Relaxed structures: Fm-3m TiN(100) on Pnma SrGd2O4(100)

9 cells of TiN(100) on 2 of SrGd2O4(100), with [01-3] along [010]; the film is strained by +4.7% and −2.1% in the plane and −0.2% along its normal. The learned potential PET-MAD placed the film on the substrate, for up to three pairs of terminations. DFT then relaxed up to 6 Å on each side of the interface, with the rest of the substrate held and the rest of the film rigid, and the same atoms of each slab alone.

The interface (32 Gd, 54 N, 64 O, 16 Sr and 54 Ti atoms), relaxed in r2SCAN+rVV10:
220
Lattice="-6.9009 0 0 -3.4505 -11.9805 0 0 0 46.08" pbc="T T F"
Sr -6.034 -4.041 6.898
Sr -2.584 -4.041 6.898
O -4.312 -2.338 7.132
O -0.861 -2.338 7.132
O -7.764 -5.752 7.811
O -4.314 -5.752 7.811
Gd -6.04 -1.287 8.342
Gd -2.589 -1.287 8.342
O -9.488 -11.109 8.522
O -6.038 -11.109 8.522
Gd -6.037 -7.269 8.543
Gd -2.587 -7.269 8.543
O -7.762 -8.422 9.132
O -4.312 -8.422 9.132
O -6.037 -3.426 9.324
O -2.587 -3.426 9.324
Gd -7.763 -10.627 9.784
Gd -4.313 -10.627 9.784
Gd -7.762 -4.599 9.95
Gd -4.312 -4.599 9.95
O -4.313 -0.973 9.888
O -0.862 -0.973 9.888
O -6.04 -6.192 10.407
O -2.59 -6.192 10.407
O -9.488 -9.834 11.301
O -6.038 -9.834 11.301
Sr -6.037 -1.709 11.639
Sr -2.586 -1.709 11.639
Sr -7.764 -7.875 11.687
Sr -4.314 -7.875 11.687
O -7.764 -3.91 12.031
O -4.313 -3.91 12.031
O -4.313 -0.216 12.839
O -0.863 -0.216 12.839
Gd -6.038 -4.664 13.318
Gd -2.588 -4.664 13.318
Gd -9.489 -10.633 13.403
Gd -6.038 -10.633 13.403
O -6.038 -6.941 13.422
O -2.588 -6.941 13.422
O -7.763 -9.384 14.043
O -4.313 -9.384 14.043
O -6.038 -2.597 14.257
O -2.588 -2.597 14.257
O -7.763 -5.039 14.878
O -4.313 -5.039 14.878
Gd -4.313 -1.348 14.898
Gd -0.863 -1.348 14.898
Gd -7.763 -7.316 14.982
Gd -4.313 -7.316 14.982
O -9.489 -11.764 15.461
O -6.038 -11.764 15.461
O -6.038 -8.141 16.304
O -2.588 -8.141 16.304
Sr -7.763 -10.19 16.663
Sr -4.313 -10.19 16.663
Sr -6.038 -4.2 16.664
Sr -2.588 -4.2 16.664
O -4.313 -2.151 17.023
O -0.863 -2.151 17.023
O -7.763 -5.774 17.866
O -4.313 -5.774 17.866
Gd -6.038 -1.326 18.345
Gd -2.588 -1.326 18.345
O -9.489 -11.03 18.449
O -6.038 -11.03 18.449
Gd -6.038 -7.338 18.43
Gd -2.588 -7.338 18.43
O -7.763 -8.587 19.07
O -4.313 -8.587 19.07
O -6.038 -3.394 19.285
O -2.588 -3.394 19.285
Gd -7.763 -4.642 19.925
Gd -4.313 -4.642 19.925
O -4.313 -0.951 19.905
O -0.863 -0.951 19.905
Gd -7.763 -10.654 20.009
Gd -4.313 -10.654 20.009
O -6.038 -6.207 20.488
O -2.588 -6.207 20.488
O -9.49 -9.802 21.299
O -6.035 -9.798 21.308
Sr -6.032 -1.872 21.638
Sr -2.59 -1.871 21.647
Sr -7.757 -7.712 21.708
Sr -4.302 -7.703 21.697
O -4.291 -3.825 22.048
O -7.753 -3.815 22.052
O -4.296 -0.201 22.931
O -0.87 -0.216 22.913
Gd -9.487 -10.626 23.347
Gd -6.044 -10.596 23.357
O -5.983 -6.95 23.521
Gd -5.997 -4.612 23.517
Gd -2.566 -4.611 23.547
O -2.557 -6.949 23.558
O -7.779 -9.345 24.043
O -4.29 -9.381 24.099
O -6.008 -2.426 24.151
O -2.6 -2.436 24.179
Gd -0.849 -1.357 24.835
O -4.299 -5.073 24.897
O -7.718 -5.008 24.886
Gd -4.306 -1.305 24.895
Gd -7.68 -7.161 25.076
Gd -4.249 -7.226 25.082
O -9.493 -11.725 25.418
O -6.038 -11.742 25.438
Sr -4.415 -10.262 26.338
Sr -7.814 -10.086 26.325
O -6.081 -8.341 26.476
O -2.459 -7.77 26.526
Ti -2.362 -7.377 28.453
N -10.131 -11.92 28.646
N -5.878 -10.588 28.602
Ti -6.226 -8.451 28.584
N -6.972 -6.559 28.621
N -2.799 -5.285 28.612
N -5.485 -3.932 28.634
N -1.286 -2.606 28.586
N -3.983 -1.293 28.579
N -8.6 -9.36 28.701
N -4.295 -7.944 28.677
Ti -7.606 -4.627 28.75
Ti -4.855 -5.871 28.794
Ti -3.401 -3.292 28.78
Ti -6.091 -1.965 28.807
Ti -1.879 -0.623 28.813
Ti -8.092 -11.367 28.927
Ti -3.714 -9.942 28.987
N -6.414 -8.582 30.724
N -2.225 -7.276 30.72
N -7.59 -4.619 30.737
Ti -10.132 -11.967 30.839
N -8.005 -11.274 30.836
Ti -5.914 -10.572 30.786
Ti -8.453 -9.203 30.797
Ti -4.365 -7.915 30.824
Ti -7.05 -6.638 30.756
N -4.891 -5.925 30.762
Ti -2.742 -5.309 30.774
Ti -5.509 -3.955 30.796
N -3.386 -3.303 30.751
Ti -1.292 -2.623 30.788
N -6.077 -1.966 30.775
Ti -3.948 -1.303 30.812
N -1.866 -0.616 30.779
N -3.751 -9.928 30.87
Ti -7.608 -4.618 32.842
Ti -3.388 -3.283 32.849
N -10.092 -11.937 32.926
Ti -7.973 -11.265 32.868
N -5.873 -10.597 32.907
Ti -3.766 -9.938 32.886
N -8.537 -9.259 32.904
Ti -6.426 -8.588 32.859
N -4.329 -7.933 32.918
Ti -2.238 -7.281 32.878
N -7.021 -6.606 32.887
Ti -4.888 -5.932 32.853
N -2.796 -5.28 32.892
N -5.493 -3.948 32.902
N -1.274 -2.621 32.9
Ti -6.062 -1.95 32.861
N -3.95 -1.284 32.911
Ti -1.841 -0.62 32.861
Ti -10.087 -11.931 35.005
N -7.975 -11.266 34.977
Ti -5.87 -10.6 35.005
N -3.757 -9.935 34.977
Ti -8.553 -9.269 35.005
N -6.441 -8.604 34.977
Ti -4.336 -7.938 35.005
N -2.224 -7.273 34.977
Ti -7.02 -6.607 35.005
N -4.908 -5.942 34.977
Ti -2.803 -5.276 35.005
N -7.591 -4.611 34.977
Ti -5.487 -3.944 35.005
N -3.374 -3.279 34.977
Ti -1.269 -2.613 35.005
N -6.058 -1.948 34.977
Ti -3.953 -1.282 35.005
N -1.841 -0.617 34.977
N -10.083 -11.932 37.098
Ti -7.975 -11.266 37.077
N -5.865 -10.601 37.098
Ti -3.758 -9.935 37.077
N -8.549 -9.27 37.098
Ti -6.442 -8.604 37.077
N -4.332 -7.939 37.098
Ti -2.224 -7.273 37.077
N -7.016 -6.608 37.098
Ti -4.908 -5.941 37.077
N -2.798 -5.277 37.098
Ti -7.592 -4.61 37.077
N -5.482 -3.945 37.098
Ti -3.375 -3.279 37.077
N -1.265 -2.614 37.098
Ti -6.058 -1.948 37.077
N -3.948 -1.283 37.098
Ti -1.841 -0.617 37.077
Ti -10.083 -11.932 39.068
Ti -5.866 -10.601 39.068
Ti -8.55 -9.27 39.068
Ti -4.332 -7.939 39.068
Ti -7.016 -6.607 39.068
Ti -2.799 -5.276 39.068
Ti -5.482 -3.945 39.068
Ti -1.265 -2.614 39.068
Ti -3.949 -1.283 39.068
N -7.972 -11.264 39.239
N -3.755 -9.933 39.239
N -6.439 -8.602 39.239
N -2.222 -7.271 39.239
N -4.905 -5.94 39.239
N -7.589 -4.609 39.239
N -3.372 -3.277 39.239
N -6.055 -1.946 39.239
N -1.838 -0.615 39.239

The strained slab of Fm-3m TiN(100) alone (54 N and 54 Ti atoms), relaxed in r2SCAN+rVV10:
108
Lattice="-6.9009 0 0 -3.4505 -11.9805 0 0 0 24" pbc="T T F"
N -10.07 -11.926 6.702
N -5.853 -10.595 6.701
N -8.537 -9.264 6.701
N -4.319 -7.932 6.702
N -7.003 -6.601 6.702
N -2.786 -5.27 6.702
N -5.47 -3.939 6.702
N -1.252 -2.608 6.701
N -3.936 -1.276 6.701
Ti -7.962 -11.261 6.868
Ti -3.745 -9.929 6.868
Ti -6.429 -8.598 6.868
Ti -2.211 -7.267 6.868
Ti -4.894 -5.936 6.869
Ti -7.578 -4.604 6.868
Ti -3.362 -3.273 6.868
Ti -6.045 -1.942 6.868
Ti -1.827 -0.611 6.868
N -7.962 -11.26 8.836
N -3.744 -9.929 8.836
N -6.428 -8.598 8.836
N -2.211 -7.267 8.836
N -4.894 -5.936 8.836
N -7.578 -4.604 8.836
N -3.361 -3.273 8.836
N -6.044 -1.942 8.836
N -1.827 -0.611 8.836
Ti -10.071 -11.926 8.867
Ti -5.854 -10.595 8.867
Ti -8.534 -9.263 8.867
Ti -4.319 -7.932 8.867
Ti -7.005 -6.602 8.867
Ti -2.785 -5.27 8.867
Ti -5.469 -3.939 8.867
Ti -1.252 -2.607 8.867
Ti -3.935 -1.276 8.867
Ti -7.961 -11.261 10.922
Ti -3.744 -9.929 10.922
Ti -6.429 -8.599 10.922
Ti -2.211 -7.267 10.922
Ti -4.893 -5.936 10.922
Ti -7.578 -4.605 10.922
Ti -3.362 -3.273 10.922
Ti -6.044 -1.942 10.922
Ti -1.827 -0.611 10.922
N -10.07 -11.926 10.973
N -5.853 -10.595 10.973
N -8.537 -9.264 10.973
N -4.319 -7.933 10.974
N -7.003 -6.601 10.973
N -2.785 -5.27 10.973
N -5.469 -3.939 10.973
N -1.252 -2.608 10.973
N -3.936 -1.276 10.973
N -7.959 -11.26 13.04
N -3.742 -9.929 13.04
N -6.426 -8.598 13.04
N -2.208 -7.267 13.04
N -4.892 -5.936 13.04
N -7.576 -4.605 13.04
N -3.358 -3.273 13.04
N -6.042 -1.942 13.04
N -1.825 -0.611 13.04
Ti -10.071 -11.925 13.068
Ti -5.854 -10.594 13.068
Ti -8.538 -9.263 13.068
Ti -4.321 -7.932 13.068
Ti -7.004 -6.601 13.068
Ti -2.787 -5.269 13.068
Ti -5.471 -3.938 13.068
Ti -1.254 -2.607 13.068
Ti -3.937 -1.276 13.068
Ti -7.96 -11.26 15.141
Ti -3.742 -9.929 15.141
Ti -6.426 -8.598 15.141
Ti -2.209 -7.267 15.141
Ti -4.892 -5.935 15.141
Ti -7.576 -4.604 15.141
Ti -3.359 -3.273 15.141
Ti -6.043 -1.942 15.141
Ti -1.825 -0.611 15.141
N -10.067 -11.926 15.162
N -5.85 -10.595 15.162
N -8.533 -9.264 15.162
N -4.316 -7.933 15.162
N -7 -6.602 15.162
N -2.783 -5.271 15.162
N -5.466 -3.939 15.162
N -1.249 -2.608 15.162
N -3.933 -1.277 15.162
Ti -10.067 -11.926 17.131
Ti -5.85 -10.595 17.131
Ti -8.534 -9.264 17.131
Ti -4.317 -7.933 17.131
Ti -7 -6.601 17.131
Ti -2.783 -5.27 17.131
Ti -5.467 -3.939 17.131
Ti -1.25 -2.608 17.131
Ti -3.933 -1.277 17.131
N -7.957 -11.258 17.303
N -3.739 -9.927 17.303
N -6.423 -8.596 17.303
N -2.206 -7.265 17.303
N -4.89 -5.934 17.303
N -7.573 -4.603 17.303
N -3.356 -3.272 17.303
N -6.04 -1.94 17.303
N -1.823 -0.609 17.303
